Relaxed structures: amorphous W45B40Ta10Mo5

A learned potential made each cell by melting and quenching, and DFT then relaxed it at 0 K.

A cell of the glass, with its volume free (40 B, 5 Mo, 10 Ta and 45 W atoms), relaxed in r2SCAN:
100
Lattice="10.7131 0 0 0 10.7131 0 0 0 10.7131" pbc="T T T"
W 0.049 0.803 0.028
B 3.588 6.831 0.113
B 1.324 9.273 0.172
W 5.891 7.048 0.309
Ta 8.35 9.004 0.342
W 3.918 9.174 0.314
B 6.116 9.269 0.354
B 2.282 1.427 0.487
B 8.664 0.472 0.648
B 9.921 4.726 0.599
B 3.123 2.94 0.688
B 5.733 4.698 0.681
B 4.767 3.216 0.793
W 6.516 0.632 0.864
W 0.865 3.238 0.947
Mo 7.864 5.094 1.145
W 8.846 2.596 1.202
W 10.019 6.842 1.635
W 3.589 5.019 1.701
Ta 1.962 7.647 1.746
B 7.705 7.284 1.751
B 4.246 7.274 1.88
W 1.336 0.054 2.123
W 4.039 0.987 2.058
B 1.243 5.361 2.134
W 6.148 3.219 2.504
Ta 5.851 9.155 2.494
Mo 9.292 0.127 2.68
B 10.607 2.112 2.664
B 10.681 8.918 2.701
B 3.394 9.657 2.769
B 8.434 6.219 3.019
B 6.096 0.848 3.112
W 2.286 2.674 3.053
W 6.041 6.391 3.107
Ta 10.115 4.431 3.235
B 7.695 4.655 3.369
B 3.819 6.347 3.458
B 1.684 9.092 3.451
Mo 8.302 8.448 3.569
W 8.326 2.34 3.898
B 4.638 10.329 4.003
W 0.116 7.141 4.193
W 4.33 4.258 4.288
Mo 2.023 5.346 4.316
W 2.617 0.302 4.65
B 6.479 4.599 4.573
Ta 3.238 8.149 4.591
B 6.168 8.302 4.697
W 0.356 1.77 4.809
W 4.903 1.797 4.86
W 0.114 9.731 4.861
B 9.169 0.516 4.962
W 6.991 10.641 4.97
W 8.179 6.032 5.212
B 2.579 2.794 5.267
B 9.565 3.804 5.366
B 10.459 5.348 5.547
B 9.217 8.162 5.478
B 6.853 2.128 5.661
W 5.125 6.477 5.684
W 4.791 9.685 6.334
W 8.786 2.157 6.613
W 7.271 8.225 6.625
W 1.898 6.421 6.663
Ta 0.77 3.632 6.804
Mo 6.199 3.994 6.774
W 3.513 4.16 6.865
W 9.102 10.096 6.932
B 3.426 7.968 6.986
Ta 1.726 9.523 6.992
W 3.076 1.437 7.093
B 6.872 6.078 7.151
W 10.277 7.454 7.161
W 8.934 4.861 7.367
W 6.127 1.259 7.561
W 0.295 1.117 7.951
B 4.699 2.852 8.268
B 7.772 3.076 8.311
B 0.345 5.551 8.349
B 4.331 10.691 8.255
B 2.041 5.02 8.422
Ta 5.039 7.017 8.355
B 3.844 9.037 8.431
B 8.45 8.655 8.655
W 6.174 9.537 8.995
W 2.136 7.641 9.137
W 10.528 9.327 9.13
W 8.404 0.95 9.188
W 1.997 2.815 9.243
B 7.298 7.496 9.172
W 7.118 5.282 9.274
W 9.844 3.415 9.357
W 2.264 10.64 9.419
W 9.473 6.586 9.64
Ta 4.127 4.646 9.674
W 4.315 1.452 10.004
Ta 6.59 2.896 10.182
W 1.292 5.553 10.528
B 0.385 7.839 10.712

A cell of the glass, with its volume free (40 B, 5 Mo, 10 Ta and 45 W atoms), relaxed in r2SCAN:
100
Lattice="10.7293 0 0 0 10.7293 0 0 0 10.7293" pbc="T T T"
B 6.429 6.63 0.198
W 8.744 6.638 0.165
W 4.169 7.681 0.188
W 7.462 9.077 0.343
B 2.03 7.055 0.564
B 5.319 9.458 0.602
W 5.436 0.914 0.657
W 8.572 0.86 0.714
W 0.697 5.192 0.665
W 4.949 5.065 0.884
B 2.873 5.565 0.863
W 9.197 4.052 1.246
B 2.331 8.798 1.159
W 0.61 10.506 1.262
B 1.83 1.77 1.373
B 4.603 2.904 1.516
W 0.202 7.905 1.478
B 9.298 9.575 1.559
B 3.499 1.48 1.666
W 6.854 2.938 1.823
W 6.097 7.736 2.079
B 9.67 6.193 2.232
W 2.534 3.792 2.348
Ta 4.067 9.794 2.416
W 10.678 2.195 2.601
B 9.295 0.217 2.711
Ta 3.059 6.971 2.802
B 1.806 9.107 2.812
B 8.371 1.684 2.999
W 7.547 5.48 3.003
W 6.868 0.009 3.061
Mo 8.464 8.196 3.065
B 8.686 3.365 3.439
W 2.246 0.866 3.54
W 4.736 1.722 3.521
W 4.905 4.305 3.462
B 5.345 6.403 3.593
W 10.459 4.705 3.697
W 0.165 10.062 3.955
Mo 0.235 7.306 4.063
B 1.809 5.5 4.16
B 0.275 1.577 4.621
W 5.573 8.4 4.608
B 4.724 10.44 4.565
W 7.037 2.643 4.756
B 8.407 4.466 4.844
B 7.623 9.329 4.882
Ta 2.074 3.277 4.954
B 2.053 7.002 5.015
W 2.657 9.115 4.974
W 8.881 0.526 5.09
B 9.452 8.787 5.055
Mo 3.899 6.13 5.363
W 6.521 5.855 5.464
W 9.035 6.558 5.791
Mo 3.86 1.092 6.018
W 4.667 3.627 5.977
Ta 9.912 3.087 6.097
B 4.477 9.609 6.13
B 7.165 8.056 6.193
W 0.891 5.478 6.326
Ta 1.157 0.759 6.397
B 8.578 9.371 6.445
B 7.804 1.861 6.797
Ta 6.519 10.5 6.764
W 0.046 9.059 6.934
B 6.061 2.209 6.984
B 3.169 5.098 7.145
W 7.532 4.138 7.166
W 2.378 7.396 7.235
B 9.575 5.228 7.371
Ta 5.318 7.58 7.572
W 2.035 3.275 7.816
W 2.987 10.041 7.786
W 9.359 0.549 7.944
B 0.164 2.094 8.003
W 8.064 8.328 8.291
Ta 4.997 4.221 8.509
W 4.433 1.546 8.633
B 8.442 5.893 8.609
B 2.093 1.254 8.727
B 0.88 10.591 8.711
Ta 10.625 6.776 8.798
W 9.816 3.826 8.943
B 3.627 8.226 8.898
W 7.065 1.869 9.04
B 6.936 6.682 9.169
W 5.486 9.819 9.208
Mo 2.848 5.875 9.324
B 7.733 10.432 9.301
B 1.181 4.362 9.508
B 5.351 6.157 9.605
W 1.634 8.637 9.727
W 9.86 9.459 9.928
W 7.177 4.596 10.076
Ta 0.341 1.987 10.352
B 8.464 2.772 10.428
W 3.031 3.021 10.489
B 5.444 3.036 10.543
W 2.834 0.169 10.572

A cell of the glass, with its volume free (40 B, 5 Mo, 10 Ta and 45 W atoms), relaxed in r2SCAN:
100
Lattice="10.7203 0 0 0 10.7203 0 0 0 10.7203" pbc="T T T"
W 7.033 3.615 0.01
W 6.698 6.326 0.306
W 8.161 1.038 0.527
W 0.327 7.301 0.541
B 8.74 7.401 0.509
B 1.742 2.911 0.567
B 9.342 2.953 0.564
Mo 3.168 1.242 0.924
Ta 4.501 4.893 0.978
W 1.924 9.759 0.963
Mo 9.127 5.131 1.069
B 4.468 9.808 1.088
W 3.442 7.668 1.221
W 9.659 9.608 1.249
Ta 1.777 5.213 1.588
W 5.482 2.451 2.047
B 9.882 1.089 2.088
B 6.934 4.555 2.136
B 2.235 2.977 2.217
W 6.507 10.537 2.15
W 7.64 8.228 2.283
W 0.021 3.46 2.415
B 0.756 8.551 2.399
B 5.209 8.765 2.368
B 10.551 5.97 2.54
W 8.202 2.621 2.744
B 3.414 2.059 2.894
B 3.289 6.387 2.937
Ta 5.815 6.523 2.991
W 0.747 10.601 3.272
B 4.061 8.009 3.425
W 3.669 4.257 3.511
Mo 3.859 10.649 3.454
W 8.597 5.532 3.649
B 10.192 1.729 3.691
W 10.016 7.928 3.923
Ta 8.705 10.603 4.027
B 4.395 2.226 4.252
W 6.169 4.009 4.326
W 6.32 1.187 4.373
Mo 0.957 5.534 4.374
B 7.706 7.553 4.354
W 2.088 8.326 4.374
Ta 1.762 2.48 4.603
W 5.854 9.021 4.662
W 4.119 6.407 5.016
B 7.773 2.754 5.169
B 10.518 1.07 5.278
W 9.888 3.292 5.319
B 2.62 4.662 5.385
B 8.042 4.527 5.479
Mo 2.147 10.707 5.708
W 6.685 6.307 5.839
B 0.525 7.532 5.827
B 7.009 10.412 5.83
W 10.584 9.748 6.099
B 6.339 2.523 6.224
W 4.525 0.812 6.348
W 9.787 5.873 6.334
W 8.294 8.644 6.307
Ta 4.287 3.671 6.463
B 1.767 8.658 6.696
W 8.218 1.234 6.769
B 2.533 1.93 6.783
W 2.297 6.414 6.832
W 4.076 8.691 6.781
W 1.33 3.969 7.04
B 4.777 6.152 7.127
W 0.304 1.697 7.512
B 8.129 6.772 7.474
W 7.463 4.393 7.635
B 9.91 4.193 7.93
W 6.357 9.936 7.894
W 0.176 7.885 8.236
B 0.358 5.593 8.284
B 2.494 8.125 8.295
W 5.918 2.193 8.372
B 4.002 6.992 8.423
W 2.031 10.408 8.421
B 4.336 0.217 8.529
W 6.252 7.231 8.477
B 8.381 8.235 8.496
Ta 9.468 10.363 8.751
Ta 2.961 2.303 9.002
W 4.705 4.703 9.022
B 7.449 0.707 9.082
W 8.871 2.569 9.091
W 9.024 6.013 9.285
Ta 2.284 6.156 9.639
W 4.132 8.979 9.646
W 0.408 3.97 9.908
B 9.466 8.327 9.942
B 1.824 8.439 9.876
B 4.601 6.773 10.126
B 0.358 9.44 10.077
W 5.529 0.666 10.44
B 2.688 4.103 10.396
Ta 7.265 9.132 10.378
B 4.893 2.83 10.461
W 0.371 1.201 10.671

A cell of the glass, with its volume free (40 B, 5 Mo, 10 Ta and 45 W atoms), relaxed in r2SCAN:
100
Lattice="10.7013 0 0 0 10.7013 0 0 0 10.7013" pbc="T T T"
B 7.688 2.953 0.118
W 8.721 8.849 0.111
Ta 10.223 0.366 0.19
W 9.449 4.713 0.206
Mo 1.079 8.489 0.244
W 3.355 4.638 0.33
W 2.016 0.477 0.513
Ta 7.424 0.603 0.505
W 0.865 3.013 0.54
B 5.114 6.271 0.487
W 7.413 6.496 0.501
W 5.733 8.643 0.466
W 4.738 0.339 0.796
B 9.63 6.991 0.965
B 3.054 9.375 1.224
W 5.73 2.748 1.272
W 3.282 7.163 1.442
B 7.511 4.252 1.498
W 8.965 2.473 1.881
Ta 0.818 6.026 2.029
B 9.971 8.331 2.038
B 10.37 4.098 2.14
B 5.444 7.253 2.067
W 3.065 2.431 2.152
B 6.396 10.042 2.225
B 3.045 0.095 2.388
W 5.601 5.133 2.388
B 1.246 3.693 2.666
W 7.447 7.972 2.718
W 8.832 10.344 2.707
W 0.483 1.265 2.867
W 1.251 9.137 2.91
Mo 8.833 5.706 3.049
W 4.322 9.102 3.103
B 4.841 3.294 3.341
W 5.234 1.05 3.537
W 2.939 4.9 3.589
B 2.529 7.185 3.572
W 7.229 3.116 3.724
B 9.747 8.432 3.841
B 1.741 2.855 4.105
B 9.219 1.598 4.156
W 2.607 0.639 4.44
Ta 10.154 3.799 4.385
W 5.254 6.894 4.398
B 7.582 0.989 4.492
B 3.528 2.752 4.473
W 6.641 9.63 4.485
B 0.313 8.722 5.005
W 0.696 6.484 5.062
Mo 5.008 4.281 5.331
W 2.676 8.701 5.293
B 4.403 10.409 5.264
B 9.365 5.79 5.389
W 9.267 10.19 5.475
W 7.868 7.455 5.59
W 0.463 1.722 5.738
B 0.864 10.186 5.731
Mo 7.464 4.732 5.769
W 1.975 3.957 6.122
W 6.254 0.666 6.401
W 8.46 2.145 6.391
Ta 3.318 6.282 6.444
Ta 5.087 8.63 6.532
W 4.076 2.033 6.634
B 5.94 6.366 6.673
B 7.311 9.403 6.657
B 6.209 3.034 6.866
B 9.807 6.727 6.93
W 9.961 4.431 7.162
B 1.069 5.89 7.341
W 2.594 10.563 7.253
Ta 0.909 8.335 7.381
B 8.18 0.12 7.51
B 1.656 1.964 7.683
B 6.801 7.805 7.67
B 3.192 8.171 7.691
W 10.47 0.374 7.882
B 7.627 3.706 7.874
W 8.884 8.626 7.947
W 4.232 4.296 8.154
B 4.588 0.411 8.288
W 7.868 5.924 8.25
Mo 1.383 4.027 8.755
W 5.092 6.934 8.93
Ta 6.408 9.855 8.877
Ta 6.281 1.995 8.967
B 8.535 0.085 9.214
W 2.426 6.601 9.232
W 9.282 2.468 9.297
Ta 10.392 6.644 9.346
B 10.46 9.199 9.348
B 1.274 10.124 9.305
B 0.862 1.779 9.361
W 3.2 1.877 9.36
B 7.263 7.825 9.413
W 3.464 9.366 9.491
B 4.675 3.202 10.041
W 6.384 4.543 10.003
B 1.139 5.177 10.567

A cell of the glass, with its volume free (40 B, 5 Mo, 10 Ta and 45 W atoms), relaxed in r2SCAN:
100
Lattice="10.7054 0 0 0 10.7054 0 0 0 10.7054" pbc="T T T"
B 3.332 2.389 0.013
W 5.171 1.118 0.094
B 4.842 6.793 0.208
W 8.549 7.596 0.162
B 8.417 9.717 0.243
W 4.629 4.434 0.309
B 2.081 8.747 0.369
W 2.737 6.507 0.723
Ta 4.437 9.172 0.735
W 10.678 9.644 0.732
W 1.883 0.7 0.794
W 9.969 2.989 0.757
B 6.387 7.368 0.815
B 7.757 2.777 0.962
W 1.963 3.811 1.018
B 6.736 10.343 1.042
Mo 10.411 5.719 1.141
B 5.982 2.997 1.182
W 7.366 5.02 1.239
B 0.958 7.702 1.431
B 0.911 2.235 2.258
B 3.458 4.864 2.294
W 6.888 1.437 2.426
Ta 3.949 1.095 2.526
B 8.309 3.234 2.483
W 4.908 6.649 2.466
Ta 8.61 9.967 2.517
W 7.778 7.177 2.647
B 0.438 3.926 2.692
W 2.551 8.84 2.731
W 1.592 5.969 3.089
Mo 5.185 3.727 3.153
Ta 5.688 9.526 3.165
Mo 10.409 8.06 3.259
W 9.319 4.987 3.44
W 9.747 1.926 3.535
B 6.835 5.243 3.568
Ta 1.485 0.641 3.849
W 2.464 3.359 3.798
B 3.775 5.308 4.027
B 5.508 1.213 4.202
B 6.08 7.532 4.232
B 10.072 10.321 4.233
B 7.501 8.632 4.269
B 0.55 4.274 4.522
W 7.328 3.122 4.604
B 3.868 1.844 4.745
B 1.615 7.444 4.674
W 3.818 7.543 4.789
W 7.637 0.343 4.87
B 0.747 2.507 5.202
B 6.036 4.882 5.163
W 3.96 10.299 5.152
Ta 7.776 6.373 5.38
W 10.557 6.341 5.557
W 1.119 9.273 5.584
W 2.355 5.292 5.753
W 9.104 8.975 5.811
W 9.605 3.649 5.94
W 4.364 3.683 6.045
Mo 6.193 8.837 6.028
Ta 10.123 0.836 6.186
Mo 5.64 1.414 6.52
W 2.383 1.202 6.639
B 8.023 2.039 6.561
W 5.043 6.285 6.934
B 4.167 8.438 6.926
B 2.805 9.546 7.017
B 0.696 2.658 7.073
Ta 7.088 4.216 7.239
B 9.077 5.517 7.172
W 1.979 7.354 7.243
B 2.413 3.446 7.346
B 10.576 8.333 7.514
W 7.607 10.665 7.575
B 10.213 6.646 7.819
W 0.533 4.764 7.856
W 8.149 7.572 7.871
B 7.269 2.077 8.135
B 5.632 8.109 8.074
B 0.421 0.969 8.188
W 4.526 10.359 8.176
W 9.447 2.458 8.486
W 4.285 2.584 8.558
B 5.162 4.588 8.639
W 2.972 5.201 8.807
B 6.195 1.054 8.945
W 9.619 9.882 8.904
Ta 1.708 10.02 8.984
W 3.647 7.908 9.216
W 1.537 2.531 9.302
W 9.066 5.216 9.465
W 6.306 6.311 9.455
B 3.209 0.903 9.662
Ta 0.595 7.294 9.718
W 6.597 9.321 9.698
W 6.845 3.445 9.797
B 10.649 0.989 10.037
B 0.614 4.57 10.074
W 8.077 1.046 10.361

A cell of the glass, with its volume free (40 B, 5 Mo, 10 Ta and 45 W atoms), relaxed in r2SCAN:
100
Lattice="10.7004 0 0 0 10.7004 0 0 0 10.7004" pbc="T T T"
B 8.848 2.808 0.025
Ta 8.584 6.802 0.021
B 10.474 10.217 0.021
Ta 6.529 1.559 0.13
W 2.752 3.981 0.184
B 6.212 5.91 0.169
B 5.1 10.376 0.376
B 1.566 5.92 0.631
W 3.719 6.721 0.572
B 10.016 3.169 1.181
B 7.378 5.128 1.342
B 7.507 3.369 1.37
W 5.302 4.069 1.4
B 10.522 6.354 1.441
B 7.74 8.321 1.384
W 1.565 10.357 1.453
Mo 9.337 1.03 1.557
W 9.84 8.793 1.842
B 10.175 4.639 1.934
B 2.566 5.366 1.956
W 3.997 9.121 2.006
W 4.291 1.255 2.05
Mo 1.112 2.488 2.238
W 6.246 6.907 2.228
W 6.608 9.965 2.175
W 1.601 7.536 2.396
W 6.933 1.795 2.84
W 8.795 6.089 3.031
W 3.248 3.676 3.237
B 7.985 8.287 3.21
Ta 9.203 3.145 3.414
Mo 3.845 6.32 3.535
B 0.645 9.704 3.472
W 0.823 5.279 3.584
B 5.13 2.583 3.655
W 2.261 0.794 3.754
Ta 6.459 4.547 3.891
B 10.616 1.279 3.999
W 8.986 10.388 4.211
B 6.932 0.038 4.273
W 4.863 0.234 4.441
W 2.704 8.897 4.445
Ta 5.458 8.307 4.486
Ta 10.421 7.872 4.635
B 1.917 6.88 4.726
W 1.034 3.066 5.001
B 4.375 4.787 5.134
B 2.621 4.754 5.205
B 5.443 6.182 5.303
W 7.619 6.93 5.363
W 6.886 2.088 5.484
W 8.921 4.478 5.627
W 4.064 2.559 5.678
B 3.127 0.249 5.817
W 0.716 10.492 5.802
B 2.116 1.587 6.038
B 8.789 8.738 5.957
W 9.483 1.809 6.091
B 1.679 7.923 6.179
W 6.722 9.882 6.291
W 0.804 5.76 6.386
W 3.527 6.434 6.544
B 4.831 0.564 6.734
B 9.048 10.254 6.687
B 0.086 3.63 6.85
W 6.013 4.591 6.752
W 3.676 9.144 6.993
B 0.794 1.883 7.163
W 5.809 7.37 7.404
B 7.64 3.223 7.471
W 2.503 3.755 7.48
Mo 10.588 8.204 7.563
Ta 8.692 5.624 7.926
W 2.646 0.787 7.992
W 7.697 0.931 8.092
W 5.317 2.399 8.163
B 0.311 4.675 8.231
Ta 8.014 8.499 8.238
W 10.429 0.139 8.414
B 1.6 9.442 8.378
Mo 9.603 2.906 8.516
B 10.69 6.345 8.653
B 3.986 7.437 8.763
W 5.472 10.343 8.775
W 2.144 5.966 9.026
W 4.797 5.291 9.101
B 6.86 6.408 9.202
B 1.289 3.714 9.277
B 9.78 8.881 9.735
W 7.222 4.123 9.844
W 3.268 9.201 9.915
B 1.489 10.54 9.869
B 9.024 1.243 9.974
B 4.894 3.225 10.133
Ta 3.475 1.319 10.346
W 0.66 1.885 10.409
W 10.475 4.79 10.399
W 0.87 7.879 10.421
Ta 5.91 8.175 10.463
W 8.095 9.96 10.484
